Relaxed crystal structures

Pd3Sn4 (C2/m), relaxed in PBEsol:
{"group": "C2/m", "cell": {"a": 12.643, "b": 4.211, "c": 5.482, "beta": 104.57}, "sites": [["Pd", "2a", 0, 0, 0], ["Pd", "4i", 0.2178, 0, 0.3262], ["Sn", "4i", 0.1727, 0, 0.8111], ["Sn", "4i", 0.4302, 0, 0.6785]]}

La3Te (Pnma), relaxed in r2SCAN:
{"group": "Pnma", "cell": {"a": 8.083, "b": 10.39, "c": 6.534}, "sites": [["La", "4c", 0.032, 0.25, 0.1302], ["La", "8d", 0.2037, 0.0368, 0.6136], ["Te", "4c", 0.4009, 0.25, 0.8946]]}

AcMg (Pm-3m), relaxed in r2SCAN:
{"group": "Pm-3m", "cell": {"a": 4.131}, "sites": [["Ac", "1a", 0, 0, 0], ["Mg", "1b", 0.5, 0.5, 0.5]]}

La7Rh5 (C2/m), relaxed in r2SCAN:
{"group": "C2/m", "cell": {"a": 13.669, "b": 4.06, "c": 12.455, "beta": 105.9}, "sites": [["La", "2a", 0, 0, 0], ["La", "4i", 0.1552, 0, 0.5525], ["La", "4i", 0.2385, 0, 0.86], ["La", "4i", 0.4578, 0, 0.7148], ["Rh", "2d", 0, 0.5, 0.5], ["Rh", "4i", 0.1934, 0, 0.3121], ["Rh", "4i", 0.386, 0, 0.074]]}

La7Rh5 (Cm), relaxed in r2SCAN:
{"group": "Cm", "cell": {"a": 11.732, "b": 3.956, "c": 14.598, "beta": 103.25}, "sites": [["La", "2a", 0.7356, 0, 0.5677], ["La", "2a", 0.8047, 0, 0.8536], ["La", "2a", 0.886, 0, 0.1405], ["La", "2a", 0.9708, 0, 0.4225], ["La", "2a", 0.0371, 0, 0.7141], ["La", "2a", 0.1141, 0, -0.0025], ["La", "2a", 0.1983, 0, 0.2823], ["Rh", "2a", 0.301, 0, 0.6974], ["Rh", "2a", 0.3926, 0, -0.0024], ["Rh", "2a", 0.4743, 0, 0.298], ["Rh", "2a", 0.5259, 0, 0.8441], ["Rh", "2a", 0.6137, 0, 0.1502]]}
